Relaxed point defects in Gd3Ga5O12 (Ia-3d)

Each is one defect in a periodic cell, named by the atoms that it adds and removes. Nearby atoms may have rearranged, and its site needn't be the most stable one. Unless it was free, the lattice is the bulk crystal's, which may come from another functional.

One interstitial Ag atom (AgGa20Gd12O48, net moment 1 μB), relaxed in r2SCAN with the lattice free:
81
Lattice="6.2397 6.2469 -6.2187 6.2135 6.2739 6.2197 6.2427 -6.2757 6.1928" pbc="T T T"
Ga 6.251 6.246 -6.204
O 7.387 3.764 -3.429
Gd 7.792 6.331 -3.054
O 9.739 5.683 -2.071
O 5.856 5.548 -1.903
Gd 6.111 3.141 -1.541
O 3.729 3.493 -1.258
O 10.014 8.993 -1.302
O 8.564 2.695 -1.152
O 8.005 6.642 -0.585
O 11.856 4.346 -0.435
Ga 9.375 7.774 -0.069
Ga 6.213 -0.006 -0.01
Ga 9.356 1.505 0.043
Gd 3.085 1.572 -0.01
Gd 9.329 4.71 -0.006
Ga 6.192 6.177 -0.048
O 5.541 1.893 0.311
O 6.874 4.365 0.307
O 11.768 10.647 0.344
O 8.098 0.283 0.645
O 10.626 6.599 0.643
O 1.895 -0.413 0.654
O 10.034 2.766 1.218
Ga 6.226 3.128 1.525
Gd 12.449 3.122 1.518
Ga 12.389 9.376 1.539
O 12.128 0.653 1.822
O 12.775 5.546 1.832
O 5.812 -0.329 1.912
O 3.388 1.443 2.337
O 9.729 -1.287 2.387
O 8.996 5.004 2.412
O 7.5 2.464 2.676
O 4.99 3.796 2.749
O 11.151 8.703 2.749
Ag 4.488 -1.954 2.754
Ga 10.913 -0.023 3.047
Ga 9.337 3.123 3.048
Gd 7.792 -0.028 3.07
Ga 15.539 3.182 3.056
Ga 13.971 6.139 3.101
Ga 7.784 6.223 3.114
Gd 10.879 6.276 3.083
Ga 4.692 0.53 3.21
Ga 15.175 9.051 3.223
O 7.527 -2.449 3.368
O 13.688 2.483 3.447
O 11.181 3.799 3.451
O 9.705 1.236 3.705
O 8.935 7.531 3.738
O 15.217 4.961 3.784
O 12.809 6.889 4.333
O 6.017 0.851 4.406
O 6.582 5.602 4.379
Ga 6.35 -3.186 4.627
Ga 12.417 3.134 4.655
Gd 6.29 3.188 4.667
O 8.624 3.5 4.859
O 8.075 -0.353 5.508
O 10.573 5.978 5.486
O 16.819 6.592 5.562
O 11.832 1.739 5.735
O 6.959 -4.412 5.892
O 13.081 4.354 5.91
Gd 9.389 1.558 6.096
Ga 9.354 4.708 6.083
Ga 9.311 -1.556 6.176
Ga 6.246 0.013 6.206
Gd 15.574 4.66 6.19
O 6.916 1.9 6.615
O 10.582 -0.376 6.828
O 10.255 3.413 7.013
O 8.627 -2.705 7.433
O 14.98 2.711 7.404
Gd 12.66 2.758 7.664
O 12.835 0.485 7.997
O 8.94 1.13 8.628
Gd 10.925 -0.053 9.299
Ga 15.573 3.131 9.283
O 11.556 2.138 9.634
